Relaxed structures from a DFT study of F on O's site next to F on O's site in MgO (Fm-3m)

They can include metastable forms and reference structures, such as a clean host or a free molecule. Learned potentials proposed many of the starting structures, and made any amorphous part.

A periodic cell (F2Mg80O78, charge +2), relaxed in HSE06:
160
Lattice="4.2019 8.4039 -8.4039 8.4039 8.4039 4.2019 8.4039 -8.4039 4.2019" pbc="T T T"
O 8.404 4.202 -6.28
Mg 4.206 6.301 -6.305
O 6.309 6.299 -6.309
Mg 8.403 6.311 -6.285
Mg 6.303 8.39 -6.312
O 8.398 8.405 -6.301
Mg 8.402 10.505 -6.302
O 8.406 2.101 -4.195
Mg 10.505 2.1 -4.201
Mg 4.204 4.202 -4.201
O 6.303 4.202 -4.199
Mg 8.4 4.202 -4.194
O 10.509 4.202 -4.197
O 4.202 6.299 -4.207
Mg 6.303 6.292 -4.199
O 8.406 6.304 -4.195
Mg 10.505 6.305 -4.201
O 6.298 8.39 -4.197
Mg 8.413 8.392 -4.2
O 10.503 8.407 -4.199
O 8.374 10.533 -4.196
Mg 10.519 10.495 -4.201
O 10.525 12.606 -4.201
Mg 12.602 12.606 -4.193
Mg 14.713 4.202 -2.224
Mg 6.31 0.03 -2.092
O 8.397 -0.006 -2.102
Mg 10.506 0.001 -2.101
O 12.612 0.007 -2.095
O 2.098 2.101 -2.108
Mg 4.201 2.113 -2.104
O 6.302 2.106 -2.096
Mg 8.401 2.103 -2.099
O 10.512 2.108 -2.092
Mg 12.605 2.091 -2.117
O 14.701 2.129 -2.073
O 4.201 4.202 -2.104
Mg 6.3 4.202 -2.102
O 8.405 4.202 -2.095
Mg 10.479 4.202 -2.126
O 12.629 4.202 -2.102
O 16.778 4.202 -2.071
O 6.302 6.299 -2.096
Mg 8.401 6.302 -2.099
O 10.512 6.297 -2.092
Mg 12.605 6.314 -2.117
O 14.701 6.276 -2.073
Mg 16.806 6.304 -2.101
Mg 6.31 8.375 -2.092
O 8.397 8.411 -2.102
Mg 10.506 8.404 -2.101
O 12.612 8.398 -2.095
Mg 14.707 8.418 -2.11
O 16.801 8.403 -2.099
Mg 8.419 10.495 -2.1
O 10.506 10.506 -2.106
Mg 12.61 10.508 -2.103
O 14.713 10.51 -2.107
Mg 16.807 10.498 -2.083
Mg 10.526 12.606 -2.091
O 12.614 12.606 -2.107
Mg 14.698 12.606 -2.085
Mg 12.494 4.202 -0.112
Mg 6.303 -2.09 0.016
O 8.395 -2.107 -0.009
Mg 10.507 -2.102 -0.002
O 2.106 0 -0.002
Mg 4.201 0.015 0.009
O 6.296 -0.006 -0.006
Mg 8.402 0 0
O 10.511 0.007 0.001
Mg 12.598 -0.029 -0.009
Mg 14.708 1.995 -0.002
Mg 2.1 2.094 -0.018
O 4.194 2.106 0.006
Mg 6.298 2.104 0.002
O 8.402 2.102 0.005
Mg 10.488 2.091 -0.002
O 12.63 2.157 0.025
Mg 4.21 4.202 -0.016
O 6.294 4.202 0.006
Mg 8.382 4.202 -0.01
O 10.504 4.202 0.022
F 14.667 4.202 0.039
Mg 16.928 4.202 -0.005
O 12.63 6.248 0.025
Mg 6.298 6.301 0.002
O 8.402 6.303 0.005
Mg 10.489 6.314 -0.002
O 16.778 6.276 0.006
Mg 18.923 6.314 0.001
Mg 14.708 6.41 -0.002
Mg 8.402 8.405 0
O 10.511 8.398 0.001
Mg 12.598 8.434 -0.009
O 14.702 8.419 0.005
Mg 16.816 8.417 0.002
O 18.906 8.401 0.002
Mg 10.507 10.507 -0.002
O 12.605 10.509 -0.005
Mg 14.707 10.517 0.003
O 10.503 12.606 -0.006
Mg 6.309 -4.201 2.121
O 8.399 -4.201 2.096
Mg 10.508 -4.201 2.093
O 6.298 -2.101 2.101
Mg 8.402 -2.098 2.1
O 10.502 -2.1 2.094
Mg 12.605 -2.112 2.098
Mg 6.301 0.001 2.103
O 8.405 0.003 2.098
Mg 10.495 -0.012 2.098
O 12.609 -0.014 2.096
Mg 12.603 1.995 2.103
O 6.293 2.102 2.106
Mg 8.388 2.091 2.1
O 10.533 2.129 2.095
O 14.681 2.157 2.076
Mg 6.306 4.202 2.092
O 8.383 4.202 2.1
Mg 10.384 4.202 2.106
F 12.644 4.202 2.061
O 16.808 4.202 2.078
O 14.681 6.248 2.076
O 6.293 6.303 2.106
Mg 8.388 6.314 2.1
O 10.533 6.276 2.095
Mg 16.823 6.314 2.102
O 18.91 6.303 2.096
Mg 12.603 6.41 2.103
O 8.405 8.401 2.098
Mg 10.495 8.417 2.098
O 12.609 8.419 2.096
Mg 14.817 4.202 2.212
O 8.407 -6.302 4.202
Mg 8.397 -4.201 4.182
O 10.504 -4.201 4.178
O 8.407 -2.101 4.202
Mg 10.504 -2.093 4.184
O 12.598 -2.105 4.208
Mg 8.405 0.001 4.2
O 10.51 0.001 4.199
Mg 12.605 -0.014 4.211
O 14.7 0.007 4.196
O 8.413 2.102 4.196
Mg 10.505 2.101 4.201
O 12.61 2.129 4.174
Mg 14.706 2.091 4.217
O 16.799 2.108 4.192
O 10.534 4.202 4.172
O 14.683 4.202 4.202
Mg 16.832 4.202 4.226
O 8.413 6.303 4.196
Mg 10.505 6.304 4.201
O 12.61 6.276 4.174
Mg 8.405 8.404 4.2
Mg 12.598 4.202 4.324
Mg 14.705 0 6.305
O 14.702 2.102 6.303
Mg 16.806 2.1 6.302

A periodic cell (F2Mg80O78), relaxed in HSE06:
160
Lattice="4.2019 8.4039 -8.4039 8.4039 8.4039 4.2019 8.4039 -8.4039 4.2019" pbc="T T T"
Mg 4.237 6.34 -6.274
Mg 8.412 6.299 -6.284
Mg 6.262 8.365 -6.273
O 6.36 6.242 -6.197
F 12.237 14.339 -4.335
Mg 12.574 0.035 -4.174
O 8.406 2.1 -4.203
Mg 10.501 2.107 -4.202
Mg 4.203 4.205 -4.205
O 6.304 4.183 -4.182
Mg 8.405 4.202 -4.199
O 10.507 4.203 -4.202
Mg 12.595 4.218 -4.203
O 4.197 6.302 -4.192
Mg 6.313 6.289 -4.17
O 8.423 6.302 -4.18
Mg 10.504 6.303 -4.195
O 12.602 6.307 -4.201
O 6.298 8.402 -4.189
Mg 8.394 8.397 -4.202
O 10.499 8.398 -4.199
Mg 12.603 8.395 -4.198
O 8.381 10.485 -4.205
Mg 10.473 10.48 -4.202
O 12.6 10.465 -4.2
O 10.438 12.541 -4.202
Mg 12.58 12.454 -4.205
O 8.405 -0.003 -2.106
Mg 10.495 0.003 -2.087
O 2.103 2.131 -2.116
Mg 4.209 2.111 -2.1
O 6.314 2.101 -2.101
Mg 8.407 2.105 -2.102
O 10.495 2.111 -2.106
Mg 12.602 2.112 -2.085
O 14.705 2.103 -2.117
O 4.204 4.213 -2.104
Mg 6.307 4.201 -2.099
O 8.407 4.204 -2.1
Mg 10.504 4.202 -2.101
O 12.607 4.206 -2.102
Mg 14.703 4.216 -2.091
O 16.796 4.208 -2.103
O 6.304 6.305 -2.095
Mg 8.409 6.303 -2.097
O 10.511 6.303 -2.097
Mg 12.607 6.305 -2.1
O 14.702 6.308 -2.104
O 8.403 8.405 -2.099
Mg 10.503 8.403 -2.099
O 12.606 8.401 -2.098
Mg 14.706 8.405 -2.101
Mg 8.398 10.504 -2.101
O 10.502 10.497 -2.099
Mg 12.602 10.49 -2.087
O 14.705 10.502 -2.1
Mg 10.5 12.603 -2.11
O 12.601 12.602 -2.115
Mg 14.709 12.596 -2.083
O 12.545 0.06 -1.997
F 2.466 0.37 -0.141
Mg 6.314 -2.113 0.003
O 8.403 -2.105 -0.001
Mg 10.504 -2.098 -0.006
Mg 4.351 0.026 -0.005
O 6.341 0.002 0
Mg 8.41 -0.001 0.001
O 10.483 0 0.019
Mg 12.59 0.012 0.031
Mg 6.326 2.128 -0.001
O 8.409 2.1 -0.004
Mg 10.505 2.103 0.001
O 12.603 2.121 0.022
Mg 14.697 2.094 0
O 4.265 2.166 -0.002
Mg 2.125 2.254 -0.007
Mg 4.229 4.226 -0.003
O 6.32 4.219 0
Mg 8.41 4.202 -0.002
O 10.506 4.198 -0.006
Mg 12.603 4.204 0.007
O 14.699 4.199 0.001
Mg 16.781 4.172 -0.002
Mg 6.303 6.309 -0.003
O 8.407 6.306 -0.006
Mg 10.515 6.298 -0.013
O 12.615 6.303 -0.006
Mg 14.698 6.303 0
O 16.767 6.299 -0.002
Mg 18.757 6.278 -0.006
Mg 8.398 8.414 -0.015
O 10.509 8.408 -0.007
Mg 12.613 8.406 0
O 14.71 8.408 -0.005
Mg 16.797 8.416 -0.004
O 18.9 8.387 -0.001
Mg 10.505 10.514 -0.005
O 12.607 10.507 -0.001
Mg 14.708 10.507 0.005
Mg 6.304 -4.204 2.102
O 8.403 -4.196 2.1
Mg 10.507 -4.182 2.08
O 6.305 -2.1 2.103
Mg 8.404 -2.1 2.099
O 10.501 -2.097 2.098
Mg 12.604 -2.098 2.1
O 4.201 0 2.087
Mg 6.314 -0.002 2.114
O 8.402 -0.005 2.106
Mg 10.499 -0.001 2.104
O 12.6 0.003 2.107
Mg 14.704 0.003 2.103
Mg 4.198 2.1 2.091
O 6.306 2.091 2.101
Mg 8.404 2.084 2.087
O 10.502 2.098 2.107
Mg 12.604 2.107 2.107
O 14.703 2.102 2.105
Mg 6.298 4.198 2.106
O 8.404 4.178 2.091
Mg 10.503 4.198 2.097
O 12.606 4.205 2.112
Mg 14.702 4.199 2.103
O 16.796 4.201 2.101
O 6.278 6.304 2.089
Mg 8.413 6.313 2.06
O 10.524 6.287 2.063
Mg 12.609 6.306 2.098
O 14.706 6.303 2.104
Mg 16.793 6.299 2.111
O 18.904 6.3 2.085
O 8.388 8.424 2.061
Mg 10.498 8.399 2.057
O 12.632 8.407 2.088
Mg 14.723 8.407 2.086
O 8.421 -6.292 4.201
O 10.506 -4.161 4.198
Mg 10.503 -2.091 4.198
O 12.603 -2.093 4.196
O 10.505 -0.002 4.204
Mg 12.607 0.002 4.2
O 14.7 0.004 4.194
Mg 10.514 2.086 4.205
O 12.605 2.101 4.205
Mg 14.707 2.102 4.203
O 16.806 2.111 4.193
O 10.487 4.193 4.206
Mg 12.61 4.198 4.207
O 14.706 4.202 4.204
Mg 16.808 4.201 4.198
O 18.908 4.209 4.191
Mg 10.537 6.27 4.232
O 12.614 6.321 4.205
Mg 12.588 -2.099 6.285
O 12.602 0.002 6.301
Mg 14.704 0 6.295
Mg 12.608 2.101 6.304
O 14.707 2.102 6.306
Mg 16.81 2.108 6.295
O 12.616 4.192 6.303

A periodic cell (F2Mg80O78, charge +2), relaxed in DD-r2SCAN (33.3% exact exchange):
160
Lattice="4.1658 8.3316 -8.3316 8.3316 8.3316 4.1658 8.3316 -8.3316 4.1658" pbc="T T T"
O 6.255 6.244 -6.254
Mg 6.249 8.318 -6.257
O 8.331 4.166 -6.226
Mg 4.17 6.247 -6.25
Mg 8.331 6.256 -6.231
O 8.325 8.333 -6.246
Mg 8.33 10.414 -6.248
O 8.334 2.082 -4.159
Mg 10.415 2.081 -4.164
Mg 4.168 4.166 -4.164
O 6.249 4.166 -4.163
Mg 8.328 4.166 -4.157
O 10.418 4.166 -4.161
O 4.165 6.245 -4.17
Mg 6.249 6.238 -4.162
O 8.334 6.25 -4.159
Mg 10.415 6.251 -4.164
O 6.244 8.318 -4.161
Mg 8.34 8.319 -4.163
O 10.412 8.335 -4.163
O 8.302 10.442 -4.16
Mg 10.428 10.405 -4.165
O 10.434 12.497 -4.165
Mg 12.493 12.497 -4.157
Mg 14.586 4.166 -2.201
Mg 6.255 0.029 -2.074
O 8.325 -0.007 -2.083
Mg 10.415 0.001 -2.083
O 12.503 0.007 -2.077
O 2.079 2.082 -2.089
Mg 4.165 2.094 -2.085
O 6.248 2.087 -2.078
Mg 8.329 2.085 -2.08
O 10.422 2.089 -2.073
Mg 12.496 2.073 -2.098
O 14.575 2.11 -2.055
O 4.164 4.166 -2.085
Mg 6.246 4.166 -2.083
O 8.332 4.166 -2.076
Mg 10.39 4.166 -2.105
O 12.52 4.166 -2.081
O 16.633 4.166 -2.053
O 6.248 6.245 -2.078
Mg 8.329 6.247 -2.08
O 10.422 6.243 -2.073
O 14.575 6.222 -2.055
Mg 16.662 6.25 -2.082
Mg 12.496 6.259 -2.098
Mg 6.255 8.303 -2.074
O 8.325 8.338 -2.083
Mg 10.415 8.331 -2.083
O 12.503 8.325 -2.077
Mg 14.58 8.345 -2.091
O 16.657 8.331 -2.08
Mg 8.346 10.405 -2.081
O 10.415 10.415 -2.087
Mg 12.501 10.417 -2.084
O 14.587 10.419 -2.088
Mg 16.663 10.407 -2.065
Mg 10.435 12.497 -2.073
O 12.505 12.497 -2.088
Mg 14.572 12.497 -2.067
Mg 12.391 4.166 -0.106
Mg 6.249 -2.073 0.016
O 8.323 -2.089 -0.009
Mg 10.416 -2.085 -0.001
Mg 0 0 -0.001
O 2.088 -0.001 -0.002
Mg 4.165 0.014 0.009
O 6.242 -0.007 -0.005
Mg 8.329 -0.001 0.001
O 10.42 0.007 0.002
Mg 12.49 -0.029 -0.008
Mg 14.582 1.98 -0.002
Mg 2.082 2.076 -0.017
O 4.158 2.087 0.006
Mg 6.243 2.085 0.002
O 8.33 2.083 0.005
Mg 10.398 2.073 -0.001
O 12.522 2.138 0.025
Mg 4.173 4.166 -0.015
O 6.239 4.166 0.006
Mg 8.31 4.166 -0.009
O 10.415 4.166 0.023
F 14.541 4.166 0.04
Mg 16.779 4.166 -0.004
Mg 6.243 6.247 0.002
O 8.33 6.248 0.005
O 12.522 6.194 0.025
O 16.634 6.221 0.006
Mg 10.398 6.259 -0.001
Mg 18.76 6.259 0.001
Mg 14.582 6.352 -0.002
Mg 8.329 8.332 0.001
O 10.42 8.325 0.002
O 14.576 8.345 0.005
Mg 16.671 8.344 0.003
O 18.744 8.329 0.003
Mg 12.49 8.36 -0.008
Mg 10.416 10.416 -0.001
O 12.497 10.418 -0.004
Mg 14.58 10.426 0.003
O 10.412 12.497 -0.005
F 12.536 4.166 2.044
Mg 6.254 -4.166 2.103
O 8.326 -4.166 2.079
Mg 10.417 -4.166 2.076
O 6.244 -2.083 2.083
Mg 8.33 -2.081 2.082
O 10.411 -2.082 2.077
Mg 12.496 -2.094 2.081
Mg 6.247 0 2.085
O 8.333 0.003 2.081
Mg 10.405 -0.012 2.081
O 12.501 -0.013 2.079
Mg 12.495 1.98 2.086
O 6.239 2.084 2.089
Mg 8.317 2.073 2.083
O 10.443 2.11 2.078
O 14.554 2.138 2.059
Mg 6.251 4.166 2.075
O 8.311 4.166 2.083
Mg 10.297 4.166 2.088
O 16.662 4.166 2.061
O 6.239 6.248 2.089
O 10.443 6.221 2.078
O 14.554 6.194 2.058
O 18.747 6.248 2.079
Mg 8.317 6.259 2.083
Mg 16.678 6.259 2.085
Mg 12.495 6.352 2.086
O 8.333 8.329 2.081
Mg 10.405 8.344 2.081
O 12.501 8.345 2.079
Mg 14.686 4.166 2.19
Mg 8.325 -4.166 4.147
O 10.413 -4.166 4.144
Mg 10.414 -2.076 4.149
O 12.502 2.11 4.139
O 10.444 4.166 4.137
O 12.502 6.222 4.139
O 8.335 -6.248 4.167
O 8.335 -2.083 4.167
O 12.49 -2.087 4.172
Mg 8.332 0 4.164
O 10.419 0.001 4.164
Mg 12.496 -0.013 4.175
O 14.573 0.007 4.161
O 8.34 2.084 4.161
Mg 10.414 2.082 4.166
Mg 14.58 2.073 4.182
O 16.654 2.089 4.157
O 14.556 4.166 4.165
Mg 16.686 4.166 4.189
O 8.34 6.248 4.161
Mg 10.414 6.25 4.166
Mg 12.49 4.166 4.285
O 14.576 2.083 6.249
Mg 16.662 2.081 6.248
Mg 14.578 0 6.251

A periodic cell (F2Mg80O78), relaxed in DD-r2SCAN (33.3% exact exchange):
160
Lattice="4.1658 8.3316 -8.3316 8.3316 8.3316 4.1658 8.3316 -8.3316 4.1658" pbc="T T T"
Mg 8.34 6.244 -6.23
Mg 4.209 6.292 -6.233
Mg 6.201 8.285 -6.231
O 6.315 6.179 -6.134
F 12.114 14.196 -4.324
O 8.335 2.081 -4.168
Mg 10.413 2.087 -4.166
Mg 4.168 4.17 -4.172
Mg 8.333 4.165 -4.163
O 10.418 4.166 -4.167
Mg 12.488 4.181 -4.168
O 4.162 6.248 -4.158
Mg 10.414 6.248 -4.16
O 6.244 8.329 -4.156
Mg 8.319 8.324 -4.169
O 10.408 8.325 -4.165
Mg 12.495 8.322 -4.163
O 8.308 10.393 -4.171
Mg 10.382 10.388 -4.168
O 12.492 10.373 -4.165
Mg 12.47 12.344 -4.171
O 10.344 12.429 -4.167
Mg 12.469 0.031 -4.132
O 6.25 4.145 -4.146
Mg 6.26 6.234 -4.134
O 8.352 6.247 -4.144
O 8.333 -0.003 -2.089
Mg 10.405 0.004 -2.069
O 2.085 2.115 -2.102
Mg 4.173 2.093 -2.084
O 6.261 2.082 -2.084
Mg 8.336 2.087 -2.085
O 10.404 2.094 -2.088
Mg 12.493 2.094 -2.066
O 14.578 2.082 -2.103
O 4.168 4.177 -2.088
Mg 6.253 4.165 -2.081
O 8.335 4.168 -2.082
Mg 10.414 4.166 -2.083
O 12.499 4.17 -2.085
Mg 14.577 4.179 -2.075
O 16.651 4.171 -2.086
Mg 8.337 6.249 -2.079
O 10.421 6.249 -2.08
O 6.251 6.25 -2.077
Mg 12.498 6.25 -2.083
O 14.575 6.254 -2.087
O 8.331 8.332 -2.082
Mg 10.412 8.33 -2.082
O 12.497 8.328 -2.081
Mg 14.579 8.332 -2.084
Mg 8.326 10.413 -2.085
O 10.412 10.406 -2.083
Mg 12.494 10.4 -2.071
O 14.579 10.411 -2.083
Mg 10.411 12.495 -2.095
O 12.494 12.496 -2.101
Mg 14.584 12.486 -2.064
O 12.428 0.068 -1.97
F 2.463 0.384 -0.167
Mg 6.26 -2.094 0.001
O 8.332 -2.087 -0.004
Mg 10.417 -2.08 -0.01
Mg 4.315 0.027 -0.007
O 6.288 0.001 -0.002
Mg 8.338 -0.002 0
O 10.393 0 0.019
Mg 12.481 0.012 0.031
Mg 6.273 2.11 -0.002
O 8.337 2.082 -0.005
Mg 10.415 2.084 0
O 12.494 2.104 0.022
Mg 14.57 2.073 -0.004
Mg 2.109 2.236 -0.01
O 4.232 2.15 -0.003
Mg 16.635 4.135 -0.003
Mg 4.193 4.191 -0.004
O 6.266 4.183 -0.001
Mg 8.338 4.166 -0.002
O 10.416 4.163 -0.006
Mg 12.494 4.168 0.006
O 14.572 4.162 -0.001
Mg 10.424 6.244 -0.011
O 12.505 6.249 -0.006
Mg 14.571 6.249 -0.001
O 16.622 6.245 -0.003
Mg 18.594 6.222 -0.008
Mg 6.25 6.255 -0.003
O 8.336 6.252 -0.004
Mg 8.327 8.341 -0.014
O 10.419 8.335 -0.006
Mg 12.504 8.333 -0.001
O 14.584 8.335 -0.006
Mg 16.653 8.342 -0.005
O 18.74 8.312 -0.002
Mg 10.415 10.424 -0.006
O 12.499 10.417 -0.004
Mg 14.582 10.416 0.004
O 10.433 6.233 2.048
Mg 8.341 6.258 2.047
Mg 10.408 8.327 2.044
O 8.317 8.351 2.045
Mg 6.25 -4.168 2.083
O 8.332 -4.16 2.08
Mg 10.418 -4.145 2.06
O 6.251 -2.083 2.083
Mg 8.332 -2.083 2.08
O 10.411 -2.078 2.078
Mg 12.496 -2.08 2.08
O 4.163 -0.001 2.064
Mg 6.259 -0.003 2.094
O 8.33 -0.006 2.087
Mg 10.409 -0.001 2.086
O 12.493 0.003 2.089
Mg 14.578 0.003 2.084
Mg 4.161 2.08 2.07
O 6.252 2.072 2.081
Mg 8.332 2.065 2.068
O 10.413 2.08 2.089
Mg 12.496 2.089 2.088
O 14.577 2.083 2.086
O 8.332 4.138 2.07
Mg 6.243 4.161 2.086
Mg 10.412 4.163 2.079
O 12.497 4.169 2.094
Mg 14.575 4.162 2.084
O 16.652 4.165 2.081
O 14.58 6.248 2.085
Mg 16.649 6.244 2.091
O 18.744 6.246 2.062
O 6.221 6.25 2.068
Mg 12.5 6.252 2.08
O 12.527 8.334 2.067
Mg 14.597 8.335 2.066
O 8.351 -6.24 4.164
O 10.416 -4.124 4.161
O 8.328 -2.08 4.165
Mg 10.413 -2.073 4.16
O 12.495 -2.075 4.158
O 10.415 -0.002 4.167
Mg 12.499 0.002 4.163
O 14.575 0.004 4.158
Mg 10.424 2.069 4.168
O 12.497 2.083 4.168
Mg 14.581 2.083 4.166
O 16.662 2.091 4.157
O 10.395 4.158 4.169
Mg 12.5 4.163 4.17
O 14.58 4.166 4.167
Mg 16.664 4.164 4.16
O 18.746 4.174 4.152
Mg 10.444 6.219 4.202
O 12.504 6.268 4.169
Mg 12.48 -2.081 6.23
O 12.494 0.002 6.247
Mg 14.579 -0.001 6.241
Mg 12.501 2.082 6.249
Mg 16.667 2.088 6.24
O 12.51 4.153 6.247
O 14.583 2.083 6.251

A periodic cell (F2Mg80O78, charge +2), relaxed in r2SCAN:
160
Lattice="4.2038 8.4076 -8.4076 8.4076 8.4076 4.2038 8.4076 -8.4076 4.2038" pbc="T T T"
O 8.407 4.204 -6.282
Mg 4.207 6.304 -6.306
O 6.311 6.301 -6.31
Mg 8.406 6.313 -6.287
Mg 6.305 8.394 -6.313
O 8.401 8.409 -6.302
Mg 8.405 10.509 -6.304
O 8.409 2.101 -4.196
Mg 10.509 2.1 -4.202
Mg 4.205 4.204 -4.202
O 6.305 4.204 -4.2
Mg 8.403 4.204 -4.195
O 10.513 4.204 -4.198
O 4.203 6.302 -4.207
Mg 6.305 6.295 -4.2
O 8.409 6.307 -4.196
Mg 10.509 6.308 -4.202
O 6.301 8.394 -4.198
Mg 8.415 8.395 -4.2
O 10.506 8.411 -4.2
O 8.377 10.537 -4.197
Mg 10.523 10.499 -4.202
O 10.528 12.612 -4.202
Mg 12.607 12.612 -4.194
Mg 14.719 4.204 -2.221
Mg 6.312 0.029 -2.092
O 8.4 -0.007 -2.102
Mg 10.51 0.001 -2.101
O 12.617 0.007 -2.095
O 2.098 2.101 -2.107
Mg 4.202 2.113 -2.104
O 6.304 2.106 -2.096
Mg 8.404 2.104 -2.099
O 10.516 2.108 -2.092
Mg 12.61 2.092 -2.116
O 14.707 2.129 -2.073
O 4.202 4.204 -2.104
Mg 6.302 4.204 -2.102
O 8.408 4.204 -2.095
Mg 10.484 4.204 -2.124
O 12.634 4.204 -2.101
O 16.784 4.204 -2.071
O 6.304 6.302 -2.096
Mg 8.404 6.304 -2.099
O 10.516 6.3 -2.092
Mg 12.61 6.316 -2.116
O 14.707 6.278 -2.073
Mg 16.813 6.307 -2.1
Mg 6.312 8.378 -2.092
O 8.4 8.415 -2.102
Mg 10.51 8.407 -2.101
O 12.617 8.401 -2.095
Mg 14.713 8.422 -2.11
O 16.808 8.407 -2.099
Mg 8.422 10.5 -2.099
O 10.51 10.51 -2.106
Mg 12.615 10.512 -2.103
O 14.719 10.514 -2.107
Mg 16.814 10.502 -2.083
Mg 10.53 12.611 -2.091
O 12.619 12.611 -2.107
Mg 14.704 12.612 -2.085
Mg 12.502 4.204 -0.108
Mg 6.305 -2.092 0.016
O 8.398 -2.108 -0.008
Mg 10.511 -2.104 -0.001
Mg 0 0 -0.001
O 2.106 -0.001 -0.001
Mg 4.202 0.014 0.01
O 6.298 -0.007 -0.005
Mg 8.405 -0.001 0.001
O 10.515 0.007 0.002
Mg 12.603 -0.029 -0.008
Mg 14.714 1.998 -0.001
Mg 2.101 2.095 -0.017
O 4.196 2.106 0.007
Mg 6.3 2.104 0.003
O 8.405 2.102 0.006
Mg 10.493 2.092 0
O 12.636 2.158 0.026
Mg 4.21 4.204 -0.015
O 6.296 4.204 0.007
Mg 8.385 4.204 -0.009
O 10.508 4.204 0.024
F 14.673 4.204 0.041
Mg 16.932 4.204 -0.004
Mg 6.3 6.304 0.003
O 8.405 6.305 0.006
Mg 10.493 6.316 0
O 12.636 6.25 0.026
O 16.785 6.278 0.007
Mg 18.931 6.316 0.002
Mg 14.714 6.41 -0.001
Mg 8.405 8.408 0.001
O 10.515 8.401 0.002
Mg 12.603 8.437 -0.008
O 14.708 8.422 0.006
Mg 16.823 8.42 0.003
O 18.914 8.405 0.004
Mg 10.511 10.511 -0.001
O 12.61 10.514 -0.003
Mg 14.713 10.521 0.004
O 10.507 12.612 -0.005
Mg 6.311 -4.204 2.122
O 8.402 -4.204 2.098
Mg 10.512 -4.204 2.095
O 6.3 -2.102 2.103
Mg 8.405 -2.1 2.102
O 10.505 -2.101 2.096
Mg 12.609 -2.113 2.1
Mg 6.303 0 2.105
O 8.408 0.003 2.1
Mg 10.499 -0.013 2.101
O 12.614 -0.014 2.099
Mg 12.608 1.998 2.105
O 6.295 2.103 2.108
Mg 8.392 2.092 2.102
O 10.537 2.129 2.097
O 14.687 2.157 2.078
Mg 6.308 4.204 2.094
O 8.386 4.204 2.102
Mg 10.39 4.204 2.108
F 12.649 4.204 2.063
O 16.814 4.204 2.08
O 6.295 6.305 2.108
Mg 8.392 6.316 2.102
O 10.537 6.278 2.097
O 14.687 6.25 2.078
Mg 16.83 6.316 2.104
O 18.917 6.305 2.098
Mg 12.608 6.41 2.105
O 8.408 8.405 2.1
Mg 10.499 8.42 2.101
O 12.614 8.422 2.098
Mg 14.821 4.204 2.212
O 8.41 -6.305 4.205
Mg 8.4 -4.204 4.185
O 10.508 -4.204 4.182
O 8.41 -2.102 4.205
Mg 10.508 -2.095 4.187
O 12.603 -2.106 4.211
Mg 8.408 0 4.203
O 10.514 0.001 4.203
Mg 12.61 -0.014 4.214
O 14.706 0.007 4.199
O 8.415 2.103 4.2
Mg 10.509 2.101 4.204
O 12.615 2.129 4.177
Mg 14.712 2.092 4.22
O 16.806 2.108 4.196
O 10.538 4.204 4.175
O 14.688 4.204 4.205
Mg 16.838 4.204 4.228
O 8.415 6.305 4.2
Mg 10.509 6.307 4.204
O 12.615 6.278 4.177
Mg 12.603 4.204 4.325
Mg 14.711 0 6.309
O 14.708 2.102 6.306
Mg 16.813 2.1 6.306
